Relaxed structures: P63/mmc Ru(0001) on Pm-3m Ca3PN(110)

10 cells of Ru(0001) on 2 of Ca3PN(110), with [1-100] along [001]; the film is strained by +0.5% and −1.6% in the plane and +0.4% along its normal. The learned potential PET-MAD placed the film on the substrate, for up to three pairs of terminations. DFT then relaxed up to 6 Å on each side of the interface, with the rest of the substrate held and the rest of the film rigid, and the same atoms of each slab alone.

The interface (Ca42N14P14Ru60), relaxed in r2SCAN+rVV10:
130
Lattice="4.6974 0 0 0 13.2863 0 0 0 50.4" pbc="T T F"
Ca 2.343 5.434 7.535
Ca 2.343 12.078 7.535
Ca 4.695 3.083 8.57
N 2.345 3.471 8.596
Ca 4.695 9.726 8.57
N 2.345 10.114 8.596
P 4.69 6.525 8.881
P 4.69 13.168 8.881
Ca 2.348 1.42 10.058
Ca 2.348 8.063 10.058
Ca 2.348 4.696 10.562
Ca 2.348 11.339 10.562
Ca 0 0.044 11.962
P 4.691 3.273 12.025
N 2.346 6.624 11.951
Ca 0 6.687 11.962
P 4.691 9.916 12.025
N 2.346 13.267 11.951
Ca 2.349 1.661 13.606
Ca 2.349 4.982 13.606
Ca 2.349 8.304 13.606
Ca 2.349 11.625 13.606
P 0 0 15.267
Ca 0 3.322 15.267
N 2.349 3.322 15.267
P 0 6.643 15.267
Ca 0 9.965 15.267
N 2.349 9.965 15.267
Ca 2.349 1.661 16.927
Ca 2.349 4.982 16.927
Ca 2.349 8.304 16.927
Ca 2.349 11.625 16.927
Ca 0 0 18.588
N 2.349 0 18.588
P 0 3.322 18.588
Ca 0 6.643 18.588
N 2.349 6.643 18.588
P 0 9.965 18.588
Ca 2.349 1.661 20.249
Ca 2.349 4.982 20.249
Ca 2.349 8.304 20.249
Ca 2.349 11.625 20.249
P 0 0 21.91
Ca 0 3.322 21.91
N 2.349 3.322 21.91
P 0 6.643 21.91
Ca 0 9.965 21.91
N 2.349 9.965 21.91
Ca 2.349 1.661 23.57
Ca 2.349 4.982 23.57
Ca 2.349 8.304 23.57
Ca 2.349 11.625 23.57
P 0 3.307 25.024
P 4.697 9.959 25.017
Ca 4.696 0.017 25.238
N 2.348 6.611 25.249
N 2.347 13.253 25.228
Ca 0 6.685 25.269
Ca 2.352 4.665 26.705
Ca 2.344 11.316 26.703
Ca 2.345 1.454 27.136
Ca 2.347 8.096 27.191
P 4.696 13.187 28.218
P 4.692 6.564 28.275
N 2.346 3.354 28.614
N 2.345 10.051 28.63
Ca 4.694 2.853 29.191
Ca 4.697 9.566 29.21
Ca 2.342 5.437 29.673
Ca 2.35 12.169 29.662
Ru 4.666 1.463 32.337
Ru 2.323 2.809 32.298
Ru 4.663 4.138 32.344
Ru 4.668 6.784 32.308
Ru 2.317 8.114 32.341
Ru 2.314 10.743 32.345
Ru 4.676 12.091 32.32
Ru 2.313 0.161 32.377
Ru 2.314 5.455 32.434
Ru 4.666 9.446 32.372
Ru 0.762 0.142 34.416
Ru 3.121 1.478 34.411
Ru 0.766 2.796 34.396
Ru 3.121 4.115 34.427
Ru 0.752 5.459 34.433
Ru 3.125 6.797 34.422
Ru 0.768 8.109 34.413
Ru 3.119 9.438 34.422
Ru 0.761 10.776 34.415
Ru 3.119 12.098 34.404
Ru 2.331 0.143 36.538
Ru 4.68 1.47 36.541
Ru 2.326 2.797 36.538
Ru 4.682 4.124 36.545
Ru 2.332 5.455 36.542
Ru 4.681 6.788 36.547
Ru 2.329 8.117 36.545
Ru 4.679 9.441 36.544
Ru 2.332 10.771 36.537
Ru 4.678 12.102 36.54
Ru 0.767 0.142 38.706
Ru 3.116 1.471 38.706
Ru 0.767 2.799 38.706
Ru 3.116 4.128 38.706
Ru 0.767 5.457 38.706
Ru 3.116 6.785 38.706
Ru 0.767 8.114 38.706
Ru 3.116 9.443 38.706
Ru 0.767 10.771 38.706
Ru 3.116 12.1 38.706
Ru 2.324 0.143 40.862
Ru 4.673 1.472 40.862
Ru 2.324 2.8 40.862
Ru 4.673 4.129 40.862
Ru 2.324 5.457 40.862
Ru 4.673 6.786 40.862
Ru 2.324 8.115 40.862
Ru 4.673 9.443 40.862
Ru 2.324 10.772 40.862
Ru 4.673 12.101 40.862
Ru 0.773 0.143 42.922
Ru 3.122 1.472 42.922
Ru 0.773 2.8 42.922
Ru 3.122 4.129 42.922
Ru 0.773 5.458 42.922
Ru 3.122 6.786 42.922
Ru 0.773 8.115 42.922
Ru 3.122 9.443 42.922
Ru 0.773 10.772 42.922
Ru 3.122 12.101 42.922

The strained slab of P63/mmc Ru(0001) alone (Ru60), relaxed in r2SCAN+rVV10:
60
Lattice="4.6974 0 0 0 13.2863 0 0 0 24" pbc="T T F"
Ru 2.318 0.141 6.709
Ru 4.667 1.469 6.709
Ru 2.318 2.798 6.709
Ru 4.667 4.126 6.709
Ru 2.318 5.455 6.709
Ru 4.667 6.784 6.709
Ru 2.318 8.112 6.709
Ru 4.667 9.441 6.709
Ru 2.318 10.77 6.709
Ru 4.667 12.098 6.709
Ru 0.766 0.141 8.767
Ru 3.115 1.469 8.767
Ru 0.766 2.798 8.767
Ru 3.115 4.126 8.767
Ru 0.766 5.455 8.767
Ru 3.115 6.784 8.767
Ru 0.766 8.112 8.767
Ru 3.115 9.441 8.767
Ru 0.766 10.77 8.767
Ru 3.115 12.098 8.767
Ru 2.33 0.141 10.897
Ru 4.679 1.469 10.897
Ru 2.33 2.798 10.897
Ru 4.679 4.126 10.897
Ru 2.33 5.455 10.897
Ru 4.679 6.784 10.897
Ru 2.33 8.112 10.897
Ru 4.679 9.441 10.897
Ru 2.33 10.77 10.897
Ru 4.679 12.098 10.897
Ru 0.767 0.141 13.061
Ru 3.116 1.469 13.061
Ru 0.767 2.798 13.061
Ru 3.116 4.127 13.061
Ru 0.767 5.455 13.061
Ru 3.116 6.784 13.061
Ru 0.767 8.112 13.061
Ru 3.116 9.441 13.061
Ru 0.767 10.77 13.061
Ru 3.116 12.098 13.061
Ru 2.324 0.141 15.217
Ru 4.673 1.47 15.217
Ru 2.324 2.799 15.217
Ru 4.673 4.127 15.217
Ru 2.324 5.456 15.217
Ru 4.673 6.785 15.217
Ru 2.324 8.113 15.217
Ru 4.673 9.442 15.217
Ru 2.324 10.771 15.217
Ru 4.673 12.099 15.217
Ru 0.774 0.142 17.276
Ru 3.122 1.47 17.276
Ru 0.774 2.799 17.276
Ru 3.122 4.128 17.276
Ru 0.774 5.456 17.276
Ru 3.122 6.785 17.276
Ru 0.774 8.113 17.276
Ru 3.122 9.442 17.276
Ru 0.774 10.771 17.276
Ru 3.122 12.099 17.276
